Relaxed structures from a DFT study of S on Si's site at the double Shockley stacking fault (6,2) on (0001) in SiC (P63mc); 4H polytype

They can include metastable forms, forms that only their symmetry keeps from distorting, and reference structures, such as a clean host or a free molecule. Many lattices were held, and may come from another functional. Learned potentials proposed many of the starting structures, and made any amorphous part.

A periodic cell with the fault and a point defect at one site (144 C, 1 S and 143 Si atoms), relaxed in r2SCAN:
288
Lattice="9.2277 -5.3276 0 0 10.6552 0 -1.538 0.8879 30.1994" pbc="T T T"
Si 4.613 -2.664 0.006
Si 7.689 -2.664 0.006
Si -0.001 0 0.006
Si 3.075 0 0.006
Si 6.151 0 0.006
Si 1.537 2.664 0.006
Si 4.613 2.664 0.006
Si 7.689 2.664 0.006
Si -0.001 5.328 0.006
Si 3.075 5.327 0.006
Si 6.151 5.327 0.006
Si 1.537 7.991 0.006
C 4.616 -2.666 1.892
C 7.692 -2.666 1.892
C 0.002 -0.002 1.892
C 3.078 -0.002 1.892
C 6.154 -0.002 1.892
C 1.54 2.662 1.892
C 4.616 2.662 1.892
C 7.692 2.662 1.892
C 0.002 5.326 1.892
C 3.078 5.326 1.892
C 6.154 5.326 1.892
C 1.54 7.99 1.892
Si 7.693 -4.442 2.524
Si 3.079 -1.778 2.524
Si 6.155 -1.778 2.524
Si 1.541 0.886 2.524
Si 4.617 0.886 2.525
Si 7.693 0.886 2.524
Si 0.003 3.55 2.524
Si 3.079 3.55 2.524
Si 6.155 3.55 2.524
Si 1.541 6.213 2.524
Si 4.617 6.213 2.524
Si 0.003 8.877 2.524
C 7.695 -4.443 4.416
C 3.081 -1.779 4.417
C 6.157 -1.779 4.416
C 1.543 0.885 4.417
C 4.619 0.885 4.417
C 7.695 0.885 4.416
C 0.005 3.548 4.416
C 3.081 3.548 4.417
C 6.157 3.548 4.417
C 1.543 6.212 4.417
C 4.619 6.212 4.417
C 0.005 8.876 4.417
Si 4.619 -2.668 5.042
Si 7.695 -2.668 5.041
Si 0.005 -0.004 5.042
Si 3.081 -0.004 5.042
Si 6.157 -0.004 5.041
Si 1.543 2.66 5.042
Si 4.619 2.66 5.042
Si 7.695 2.66 5.042
Si 0.005 5.324 5.041
Si 3.081 5.324 5.042
Si 6.157 5.324 5.042
Si 1.543 7.988 5.042
C 4.62 -2.668 6.927
C 7.696 -2.669 6.927
C 0.007 -0.004 6.928
C 3.082 -0.004 6.928
C 6.159 -0.004 6.927
C 1.545 2.66 6.927
C 4.62 2.66 6.927
C 7.697 2.66 6.927
C 0.007 5.324 6.927
C 3.083 5.323 6.928
C 6.158 5.324 6.928
C 1.544 7.987 6.928
Si 6.159 -3.556 7.56
Si 1.545 -0.893 7.561
Si 4.621 -0.893 7.559
Si 7.698 -0.893 7.558
Si 0.007 1.771 7.56
Si 3.083 1.771 7.56
Si 6.159 1.772 7.559
Si 1.545 4.435 7.56
Si 4.621 4.436 7.561
Si 7.697 4.436 7.56
Si 0.007 7.099 7.56
Si 3.083 7.099 7.56
C 7.7 -0.894 9.449
C 6.16 -3.557 9.453
C 4.623 -0.893 9.45
C 0.009 1.77 9.452
C 3.085 1.77 9.451
C 6.161 1.771 9.45
C 1.547 4.434 9.452
C 4.623 4.435 9.453
C 7.698 4.435 9.453
C 0.008 7.098 9.453
C 3.084 7.098 9.453
C 1.546 9.761 9.453
Si 4.622 -2.669 10.077
Si 7.699 -2.669 10.077
Si 0.009 -0.005 10.079
Si 3.085 -0.006 10.077
Si 6.163 -0.007 10.073
Si 1.547 2.658 10.077
Si 4.624 2.658 10.077
Si 7.698 2.659 10.077
Si 0.009 5.322 10.076
Si 3.085 5.322 10.079
Si 6.162 5.323 10.08
Si 1.546 7.985 10.08
C 4.624 -2.67 11.964
C 7.702 -2.67 11.965
C 0.012 -0.005 11.967
C 3.088 -0.008 11.961
C 6.167 -0.009 11.955
C 1.549 2.657 11.964
C 4.627 2.657 11.961
C 7.7 2.658 11.964
C 0.011 5.32 11.965
C 3.087 5.32 11.967
C 6.164 5.323 11.969
C 1.548 7.982 11.969
Si 7.703 -4.443 12.595
Si 3.086 -1.782 12.593
Si 6.162 -1.782 12.589
Si 1.555 0.881 12.592
Si 4.631 0.878 12.587
Si 7.7 0.882 12.589
Si 0.012 3.545 12.587
Si 3.09 3.54 12.592
Si 6.162 3.545 12.593
Si 1.548 6.205 12.595
Si 4.624 6.21 12.593
Si 0.01 8.873 12.593
C 7.706 -4.439 14.493
C 6.162 -1.784 14.475
C 1.558 0.882 14.478
C 4.635 0.876 14.457
C 7.702 0.883 14.475
C 0.011 3.546 14.483
C 3.091 3.537 14.478
C 6.163 3.548 14.481
C 1.545 6.201 14.493
C 4.624 6.209 14.48
C 0.011 8.874 14.48
C 3.085 8.871 14.481
Si 6.158 -3.553 15.109
Si 1.549 -0.891 15.107
Si 4.625 -0.891 15.106
Si 7.69 -0.888 15.103
Si 0.032 1.771 15.083
Si 3.104 1.76 15.133
Si 6.16 1.768 15.106
Si 1.559 4.414 15.083
Si 4.622 4.431 15.107
Si 7.701 4.436 15.107
Si 0.005 7.099 15.109
Si 3.085 7.095 15.107
C 1.551 -0.89 16.993
C 4.619 -0.913 16.993
C 7.674 -0.879 16.986
C 3.169 1.722 16.954
C -0.042 1.784 17
C 6.176 1.784 16.993
C 4.623 4.43 16.993
C 1.51 4.472 17
C 7.7 4.457 16.994
C 0 7.116 16.996
C 3.067 7.085 16.994
C 6.141 7.098 16.996
Si 7.648 -2.636 17.638
Si 3.092 0.024 17.598
Si 6.138 0.008 17.611
Si 4.601 2.638 17.598
Si 7.693 2.673 17.619
Si 3.107 5.316 17.625
Si 6.153 5.327 17.62
Si -0.045 5.35 17.638
Si 1.54 7.991 17.62
Si 4.607 7.984 17.619
Si 0.025 10.635 17.625
S 1.112 2.91 17.796
C 7.663 -2.661 19.519
C -0.003 0.008 19.504
C 3.075 0 19.497
C 6.142 0.005 19.506
C 1.502 2.684 19.538
C 4.613 2.665 19.497
C 7.684 2.674 19.507
C -0.016 5.35 19.519
C 3.067 5.326 19.504
C 6.146 5.33 19.507
C 1.533 7.995 19.507
C 4.602 7.991 19.507
Si 3.07 -1.771 20.127
Si 6.13 -1.769 20.139
Si 1.544 0.865 20.121
Si 4.604 0.894 20.128
Si 7.673 0.903 20.139
Si -0.053 3.582 20.143
Si 3.099 3.557 20.121
Si 6.145 3.555 20.127
Si 1.527 6.225 20.136
Si 4.61 6.22 20.133
Si 7.676 6.22 20.136
Si -0.006 8.88 20.133
C 7.68 -4.435 22.02
C 3.065 -1.769 22.017
C 6.137 -1.768 22.024
C 1.526 0.904 22.007
C 4.603 0.894 22.018
C 7.676 0.897 22.024
C -0.022 3.564 22.028
C 3.056 3.554 22.007
C 6.14 3.557 22.017
C 1.529 6.221 22.02
C 4.603 6.22 22.018
C -0.01 8.886 22.018
Si 1.528 -0.88 22.646
Si -0.014 1.786 22.649
Si 3.067 1.781 22.646
Si 1.522 4.447 22.649
Si 4.602 4.444 22.646
Si 6.141 -3.546 22.651
Si 4.601 -0.881 22.653
Si 7.672 -0.878 22.66
Si 6.139 1.783 22.653
Si 7.678 4.445 22.651
Si -0.011 7.11 22.651
Si 3.066 7.111 22.651
C 6.143 -3.548 24.544
C 1.53 -0.881 24.54
C 4.604 -0.883 24.545
C 7.679 -0.882 24.549
C -0.008 1.781 24.542
C 3.067 1.781 24.54
C 6.142 1.781 24.545
C 1.53 4.444 24.542
C 4.603 4.443 24.539
C 7.681 4.444 24.543
C -0.008 7.108 24.544
C 3.068 7.109 24.543
Si 7.682 -4.436 25.168
Si 3.068 -1.771 25.168
Si 6.142 -1.772 25.171
Si 1.53 0.893 25.168
Si 4.605 0.893 25.169
Si 7.681 0.894 25.171
Si -0.008 3.556 25.169
Si 3.067 3.555 25.168
Si 6.143 3.556 25.168
Si 1.531 6.22 25.168
Si 4.605 6.219 25.167
Si -0.008 8.884 25.167
C 7.685 -4.437 27.055
C 3.07 -1.773 27.055
C 6.146 -1.774 27.056
C 1.533 0.891 27.054
C 4.608 0.891 27.055
C 7.685 0.891 27.056
C -0.005 3.554 27.055
C 3.071 3.554 27.054
C 6.146 3.555 27.055
C 1.533 6.218 27.055
C 4.609 6.217 27.054
C -0.005 8.882 27.054
Si 7.685 -2.662 27.688
Si -0.004 0.002 27.687
Si 3.071 0.002 27.688
Si 6.147 0.002 27.688
Si 1.533 2.666 27.687
Si 4.609 2.666 27.688
Si 7.685 2.667 27.687
Si -0.004 5.33 27.688
Si 3.071 5.329 27.687
Si 6.147 5.33 27.687
Si 1.533 7.993 27.687
Si 4.609 7.993 27.687
C 4.612 -2.664 29.58
C 7.689 -2.664 29.58
C -0.001 0 29.58
C 3.075 0 29.58
C 6.15 0 29.58
C 1.537 2.664 29.58
C 4.613 2.664 29.58
C 7.689 2.664 29.58
C -0.001 5.328 29.58
C 3.075 5.328 29.58
C 6.151 5.328 29.58
C 1.537 7.991 29.58

A periodic cell with the fault and a point defect at one site (144 C, 1 S and 143 Si atoms), relaxed in r2SCAN:
288
Lattice="9.2277 -5.3276 0 0 10.6552 0 -1.538 0.8879 30.1994" pbc="T T T"
Si 4.614 -2.664 0.007
Si 7.69 -2.664 0.007
Si 0 0 0.007
Si 3.076 0 0.007
Si 6.152 0 0.007
Si 1.538 2.664 0.007
Si 4.614 2.664 0.007
Si 7.69 2.664 0.007
Si 0 5.327 0.007
Si 3.076 5.327 0.007
Si 6.152 5.328 0.007
Si 1.538 7.991 0.007
C 4.614 -2.664 1.893
C 7.69 -2.664 1.894
C 0 -0.001 1.894
C 3.076 -0.001 1.894
C 6.152 -0.001 1.893
C 1.538 2.663 1.894
C 4.614 2.663 1.893
C 7.69 2.663 1.893
C 0 5.327 1.893
C 3.076 5.327 1.893
C 6.152 5.327 1.893
C 1.538 7.99 1.893
Si 7.69 -4.44 2.522
Si 3.076 -1.777 2.522
Si 6.152 -1.776 2.522
Si 1.538 0.887 2.522
Si 4.615 0.887 2.522
Si 7.69 0.887 2.521
Si 0 3.551 2.522
Si 3.077 3.551 2.522
Si 6.153 3.551 2.522
Si 1.538 6.214 2.522
Si 4.614 6.215 2.521
Si 0 8.878 2.522
C 7.689 -4.44 4.414
C 6.15 -1.776 4.414
C 1.538 0.887 4.414
C 4.615 0.888 4.415
C 7.69 0.887 4.413
C -0.001 3.551 4.415
C 3.077 3.551 4.415
C 6.154 3.552 4.414
C 1.538 6.213 4.414
C 4.614 6.215 4.413
C 0.001 8.878 4.415
C 3.076 8.878 4.414
Si 7.687 -2.663 5.035
Si 3.077 -0.001 5.035
Si 6.153 0 5.036
Si 1.538 2.664 5.035
Si 4.616 2.664 5.035
Si 7.69 2.662 5.036
Si -0.001 5.327 5.036
Si 3.077 5.327 5.037
Si 6.151 5.328 5.036
Si 1.538 7.988 5.035
Si 4.614 7.99 5.036
Si -0.001 10.654 5.034
C 7.685 -2.662 6.92
C 3.077 -0.001 6.921
C 6.153 0.001 6.923
C 1.537 2.665 6.921
C 4.617 2.666 6.92
C 7.689 2.661 6.923
C -0.003 5.328 6.923
C 3.077 5.328 6.923
C 6.149 5.329 6.923
C 1.537 7.986 6.92
C 4.613 7.989 6.923
C -0.002 10.654 6.921
Si 4.618 -0.891 7.548
Si -0.006 1.779 7.542
Si 3.081 1.779 7.542
Si 1.537 4.445 7.548
Si 7.684 4.436 7.548
Si 1.537 9.761 7.542
Si 6.15 -3.552 7.557
Si 7.688 -0.888 7.556
Si 6.152 1.776 7.556
Si 4.614 4.44 7.556
Si -0.001 7.102 7.557
Si 3.075 7.102 7.557
C 4.619 -0.892 9.436
C -0.012 1.782 9.431
C 3.087 1.782 9.431
C 1.537 4.446 9.436
C 7.683 4.436 9.436
C 1.537 9.754 9.431
C 6.149 -3.551 9.454
C 7.687 -0.887 9.453
C 6.153 1.776 9.453
C 4.615 4.44 9.453
C -0.001 7.101 9.453
C 3.075 7.101 9.454
Si 0.002 0.001 10.023
Si 3.072 0.001 10.023
Si 1.537 2.66 10.023
Si 4.61 -2.662 10.076
Si 7.686 -2.662 10.074
Si 6.147 0.001 10.076
Si 4.617 2.665 10.074
Si 7.692 2.666 10.076
Si 0 5.323 10.076
Si 3.075 5.323 10.076
Si 6.155 5.329 10.075
Si 1.537 7.987 10.074
C 3.091 -0.01 11.922
C 1.537 2.682 11.922
C -0.016 10.646 11.922
C 4.605 -2.653 11.967
C 7.69 -2.665 11.969
C 6.137 0.002 11.967
C 4.612 2.663 11.97
C 7.698 2.674 11.967
C 0.004 5.314 11.967
C 3.07 5.314 11.967
C 6.165 5.329 11.966
C 1.537 7.992 11.97
S 1.537 0.888 12.067
Si 7.683 -4.423 12.629
Si 6.145 -1.773 12.608
Si 4.619 0.905 12.629
Si 7.689 0.887 12.603
Si -0.018 3.547 12.629
Si 3.093 3.547 12.629
Si 6.157 3.555 12.608
Si 1.537 6.208 12.608
Si 4.613 6.215 12.603
Si 0.012 8.865 12.629
Si 3.063 8.865 12.63
C 7.694 -4.436 14.497
C 6.149 -1.775 14.49
C 4.608 0.891 14.497
C 7.689 0.887 14.488
C -0.001 3.544 14.497
C 3.076 3.545 14.497
C 6.154 3.552 14.49
C 1.537 6.212 14.49
C 4.613 6.215 14.488
C 0.005 8.882 14.497
C 3.069 8.881 14.498
C 1.538 0.887 14.609
Si 6.154 -3.551 15.124
Si 1.538 -0.852 15.133
Si 4.608 -0.885 15.121
Si 7.689 -0.892 15.124
Si 0.031 1.757 15.133
Si 3.044 1.757 15.133
Si 6.149 1.777 15.124
Si 1.537 4.433 15.121
Si 4.613 4.436 15.123
Si 7.695 4.442 15.121
Si 0.002 7.105 15.123
Si 3.072 7.104 15.124
C 6.15 -3.55 17.008
C 4.612 -0.887 17.006
C 7.687 -0.888 17.008
C -0.014 1.783 17.028
C 3.091 1.783 17.028
C 6.155 1.777 17.008
C 1.538 4.436 17.006
C 4.617 4.44 17.008
C 7.693 4.44 17.006
C 0.001 7.099 17.008
C 3.076 7.099 17.008
C 1.539 9.75 17.028
Si 4.612 -2.664 17.633
Si 7.688 -2.663 17.642
Si 0.005 0.002 17.638
Si 3.071 0.002 17.638
Si 6.15 0.001 17.633
Si 1.538 2.657 17.638
Si 4.617 2.664 17.642
Si 7.692 2.664 17.633
Si 0 5.324 17.633
Si 3.076 5.324 17.633
Si 6.154 5.328 17.633
Si 1.538 7.988 17.642
C 4.612 -2.664 19.521
C 7.684 -2.661 19.529
C 3.077 -0.001 19.526
C 6.151 0 19.521
C 1.538 2.664 19.526
C 4.62 2.667 19.528
C 7.692 2.664 19.521
C 0 5.325 19.521
C 3.077 5.325 19.521
C 6.153 5.328 19.521
C 1.538 7.984 19.529
C 0 10.654 19.526
Si 7.69 -4.439 20.148
Si 6.149 -1.775 20.149
Si 1.538 0.887 20.148
Si 4.614 0.889 20.148
Si 7.69 0.887 20.144
Si -0.001 3.55 20.148
Si 3.077 3.55 20.148
Si 6.155 3.553 20.149
Si 1.538 6.212 20.149
Si 4.614 6.215 20.144
Si 0.002 8.878 20.148
Si 3.074 8.878 20.148
C 7.689 -4.439 22.035
C 3.075 -1.776 22.035
C 6.149 -1.775 22.035
C 1.537 0.888 22.035
C 4.614 0.889 22.035
C 7.689 0.888 22.032
C -0.001 3.552 22.034
C 3.076 3.552 22.035
C 6.153 3.553 22.035
C 1.537 6.213 22.035
C 4.613 6.216 22.032
C 0 8.879 22.035
Si 6.151 -3.551 22.662
Si 1.537 -0.888 22.663
Si 4.612 -0.887 22.664
Si 7.688 -0.888 22.662
Si -0.001 1.776 22.663
Si 3.075 1.776 22.663
Si 6.152 1.776 22.662
Si 1.537 4.439 22.664
Si 4.614 4.44 22.662
Si 7.69 4.44 22.664
Si 0 7.103 22.662
Si 3.075 7.103 22.662
C 6.151 -3.551 24.555
C 1.538 -0.888 24.555
C 4.613 -0.887 24.556
C 7.689 -0.887 24.555
C -0.001 1.776 24.555
C 3.076 1.776 24.555
C 6.152 1.776 24.555
C 1.538 4.439 24.556
C 4.614 4.44 24.555
C 7.69 4.44 24.556
C 0 7.104 24.555
C 3.075 7.104 24.555
Si 7.69 -4.439 25.177
Si 3.076 -1.776 25.177
Si 6.151 -1.775 25.177
Si 1.538 0.888 25.177
Si 4.614 0.888 25.177
Si 7.69 0.888 25.177
Si 0 3.552 25.177
Si 3.076 3.552 25.177
Si 6.152 3.552 25.177
Si 1.538 6.215 25.177
Si 4.614 6.216 25.177
Si 0 8.88 25.177
C 7.69 -4.439 27.063
C 3.076 -1.776 27.063
C 6.152 -1.776 27.063
C 1.538 0.888 27.063
C 4.614 0.888 27.063
C 7.69 0.888 27.063
C 0 3.552 27.063
C 3.076 3.552 27.063
C 6.152 3.552 27.063
C 1.538 6.216 27.063
C 4.614 6.216 27.063
C 0 8.88 27.063
Si 4.614 -2.664 27.692
Si 7.69 -2.664 27.693
Si 0 0 27.692
Si 3.076 0 27.692
Si 6.152 0 27.692
Si 1.538 2.664 27.692
Si 4.614 2.664 27.692
Si 7.69 2.664 27.692
Si 0 5.328 27.692
Si 3.076 5.328 27.692
Si 6.152 5.328 27.692
Si 1.538 7.992 27.692
C 4.614 -2.664 29.584
C 7.69 -2.664 29.585
C 0 0 29.585
C 3.076 0 29.584
C 6.152 0 29.585
C 1.538 2.664 29.585
C 4.614 2.664 29.585
C 7.69 2.664 29.585
C 0 5.327 29.585
C 3.076 5.327 29.585
C 6.152 5.327 29.585
C 1.538 7.991 29.585

A periodic cell with the fault and a point defect at one site (144 C, 1 S and 143 Si atoms), relaxed in r2SCAN:
288
Lattice="9.2277 -5.3276 0 0 10.6552 0 -1.538 0.8879 30.1994" pbc="T T T"
Si 9.226 -5.324 0.008
Si 4.612 -2.661 0.008
Si 7.688 -2.661 0.008
Si 3.075 0.003 0.008
Si 6.15 0.003 0.008
Si 9.226 0.003 0.008
Si 1.537 2.667 0.008
Si 4.613 2.667 0.008
Si 7.688 2.667 0.008
Si 3.075 5.331 0.008
Si 6.151 5.331 0.008
Si 1.537 7.995 0.008
C 4.613 -2.658 1.895
C 7.688 -2.658 1.894
C -0.001 0.005 1.895
C 3.075 0.005 1.894
C 6.15 0.006 1.894
C 1.537 2.669 1.894
C 4.613 2.669 1.894
C 7.688 2.67 1.895
C -0.002 5.334 1.894
C 3.075 5.333 1.894
C 6.151 5.333 1.894
C 1.537 7.997 1.895
Si 7.688 -4.434 2.527
Si 3.075 -1.77 2.527
Si 6.15 -1.77 2.527
Si 1.537 0.894 2.527
Si 4.612 0.894 2.527
Si 7.687 0.894 2.527
Si -0.002 3.558 2.526
Si 3.075 3.558 2.526
Si 6.15 3.558 2.527
Si 1.536 6.222 2.526
Si 4.613 6.222 2.527
Si -0.002 8.885 2.527
C 7.688 -4.431 4.42
C 3.074 -1.767 4.42
C 6.15 -1.767 4.419
C 1.536 0.897 4.419
C 4.612 0.897 4.42
C 7.686 0.898 4.419
C -0.002 3.561 4.417
C 3.075 3.561 4.417
C 6.15 3.561 4.419
C 1.536 6.224 4.418
C 4.614 6.225 4.419
C -0.002 8.888 4.42
Si 4.613 -2.654 5.045
Si 7.688 -2.654 5.044
Si -0.002 0.009 5.044
Si 3.074 0.009 5.044
Si 6.149 0.009 5.046
Si 1.536 2.674 5.042
Si 4.611 2.673 5.044
Si 7.687 2.674 5.045
Si -0.004 5.337 5.042
Si 3.076 5.337 5.042
Si 6.151 5.337 5.046
Si 1.536 8 5.044
C 4.613 -2.65 6.932
C 7.688 -2.651 6.93
C -0.001 0.014 6.932
C 3.073 0.014 6.932
C 6.147 0.012 6.934
C 1.536 2.68 6.925
C 4.611 2.676 6.93
C 7.687 2.678 6.932
C -0.005 5.341 6.925
C 3.077 5.341 6.925
C 6.152 5.339 6.934
C 1.536 8.003 6.931
Si 6.151 -3.539 7.564
Si 1.536 -0.876 7.559
Si 4.609 -0.875 7.566
Si 7.688 -0.876 7.563
Si 0.002 1.794 7.563
Si 3.07 1.794 7.563
Si 6.148 1.789 7.564
Si 1.536 4.459 7.557
Si 4.612 4.452 7.563
Si 7.691 4.453 7.565
Si -0.004 7.114 7.561
Si 3.075 7.114 7.561
C 1.536 4.465 9.433
C 6.151 -3.539 9.455
C 1.536 -0.877 9.459
C 4.603 -0.874 9.469
C 7.685 -0.876 9.456
C 0.004 1.797 9.454
C 3.068 1.797 9.454
C 6.148 1.789 9.456
C 4.615 4.452 9.456
C 7.697 4.454 9.469
C -0.005 7.117 9.452
C 3.077 7.116 9.452
Si 4.611 -2.657 10.085
Si 7.691 -2.652 10.082
Si 0.011 0.031 10.057
Si 3.062 0.03 10.057
Si 6.148 0.012 10.081
Si 1.536 2.698 10.113
Si 4.608 2.676 10.082
Si 7.688 2.67 10.085
Si 0.001 5.339 10.081
Si 3.072 5.339 10.081
Si 6.152 5.34 10.081
Si 1.536 7.991 10.078
C 1.537 2.773 11.931
C 4.624 -2.669 11.97
C 7.693 -2.65 11.967
C 3.09 -0.041 11.973
C 6.13 0.002 11.967
C 4.608 2.677 11.967
C 7.677 2.658 11.971
C -0.021 5.345 11.966
C 3.094 5.346 11.966
C 6.171 5.329 11.967
C 1.536 7.973 11.96
C -0.017 10.615 11.973
Si 7.683 -4.406 12.6
Si 6.151 -1.773 12.594
Si 4.618 0.921 12.6
Si 7.678 0.887 12.593
Si 0.029 3.554 12.573
Si 3.045 3.554 12.573
Si 6.15 3.555 12.595
Si 1.537 6.2 12.586
Si 4.623 6.215 12.593
Si 0.001 8.829 12.612
Si 3.073 8.829 12.612
S 1.537 0.387 12.774
C 6.153 -1.78 14.481
C 1.538 0.849 14.514
C 4.608 0.883 14.479
C 7.683 0.88 14.482
C 6.15 3.547 14.481
C -0.001 3.553 14.473
C 3.076 3.553 14.473
C 1.537 6.207 14.48
C 4.62 6.207 14.481
C 7.695 6.21 14.479
C -0.012 8.857 14.493
C 3.087 8.856 14.493
Si 4.616 -0.9 15.111
Si 7.69 -0.894 15.103
Si -0.017 1.795 15.096
Si 3.092 1.795 15.096
Si 6.153 1.772 15.108
Si 1.538 4.43 15.103
Si 4.613 4.434 15.103
Si 7.687 4.427 15.111
Si -0.005 7.083 15.114
Si 3.081 7.083 15.114
Si 6.15 7.1 15.108
Si 1.538 9.708 15.118
C 4.615 -0.897 16.995
C 7.691 -0.899 16.993
C 0.009 1.759 16.982
C 3.068 1.759 16.982
C 6.151 1.766 16.994
C 1.538 4.43 16.994
C 4.613 4.429 16.993
C 7.689 4.431 16.996
C 0 7.089 17
C 3.077 7.089 17
C 6.154 7.094 16.994
C 1.538 9.743 17.004
Si 7.692 -2.675 17.617
Si 3.075 -0.016 17.619
Si 6.153 -0.01 17.621
Si 1.538 2.655 17.616
Si 4.613 2.653 17.617
Si 7.69 2.653 17.621
Si 0.001 5.315 17.624
Si 3.076 5.315 17.624
Si 6.151 5.318 17.621
Si 1.539 7.972 17.63
Si 4.614 7.981 17.621
Si 0.002 10.64 17.619
C 7.693 -2.674 19.505
C 3.076 -0.009 19.507
C 6.152 -0.008 19.508
C 1.538 2.654 19.505
C 4.611 2.654 19.504
C 7.689 2.656 19.508
C 0 5.318 19.511
C 3.076 5.318 19.511
C 6.151 5.319 19.508
C 1.538 7.98 19.514
C 4.614 7.983 19.508
C 0 10.647 19.507
Si 6.153 -1.784 20.133
Si 1.538 0.879 20.134
Si 4.613 0.879 20.134
Si 7.69 0.88 20.136
Si 0.001 3.543 20.134
Si 3.075 3.543 20.134
Si 6.15 3.544 20.133
Si 1.538 6.205 20.138
Si 4.613 6.207 20.135
Si 7.69 6.207 20.134
Si 0 8.871 20.135
Si 3.076 8.871 20.136
C 6.152 -1.782 22.02
C 1.536 0.882 22.02
C 4.612 0.882 22.02
C 7.688 0.883 22.022
C -0.001 3.546 22.021
C 3.074 3.545 22.021
C 6.149 3.546 22.02
C 1.536 6.209 22.024
C 4.612 6.21 22.022
C 7.688 6.21 22.02
C -0.002 8.874 22.022
C 3.075 8.874 22.022
Si 4.613 -0.893 22.652
Si 7.689 -0.893 22.653
Si -0.001 1.771 22.653
Si 3.074 1.77 22.653
Si 6.15 1.771 22.653
Si 1.537 4.434 22.654
Si 4.612 4.435 22.653
Si 7.688 4.435 22.652
Si -0.002 7.099 22.654
Si 3.075 7.098 22.654
Si 6.151 7.098 22.653
Si 1.537 9.762 22.653
C 4.613 -0.89 24.545
C 7.688 -0.89 24.546
C -0.002 1.773 24.546
C 3.074 1.773 24.546
C 6.15 1.773 24.546
C 1.536 4.437 24.546
C 4.612 4.437 24.546
C 7.688 4.437 24.545
C -0.002 7.101 24.546
C 3.074 7.101 24.546
C 6.15 7.101 24.546
C 1.536 9.765 24.546
Si 6.151 -1.778 25.171
Si 1.536 0.886 25.171
Si 4.613 0.886 25.171
Si 7.688 0.886 25.171
Si -0.001 3.549 25.171
Si 3.075 3.549 25.171
Si 6.15 3.55 25.171
Si 1.537 6.213 25.171
Si 4.613 6.213 25.171
Si 7.688 6.213 25.171
Si -0.002 8.877 25.171
Si 3.075 8.877 25.171
C 7.688 -4.44 27.057
C 3.074 -1.776 27.057
C 6.15 -1.776 27.057
C 1.536 0.888 27.057
C 4.612 0.888 27.057
C 7.688 0.888 27.058
C -0.002 3.552 27.058
C 3.074 3.552 27.057
C 6.15 3.552 27.057
C 1.536 6.216 27.058
C 4.612 6.216 27.057
C -0.002 8.88 27.057
Si 4.612 -2.663 27.69
Si 7.688 -2.663 27.69
Si -0.002 0.001 27.69
Si 3.074 0.001 27.69
Si 6.15 0.001 27.69
Si 1.537 2.664 27.69
Si 4.612 2.664 27.69
Si 7.688 2.664 27.69
Si -0.001 5.328 27.69
Si 3.074 5.328 27.69
Si 6.15 5.328 27.69
Si 1.537 7.992 27.69
C 4.612 -2.661 29.582
C 7.688 -2.661 29.582
C -0.001 0.003 29.582
C 3.075 0.003 29.582
C 6.15 0.003 29.582
C 1.537 2.667 29.582
C 4.613 2.666 29.582
C 7.688 2.667 29.582
C -0.001 5.33 29.583
C 3.075 5.33 29.582
C 6.151 5.33 29.582
C 1.537 7.994 29.582
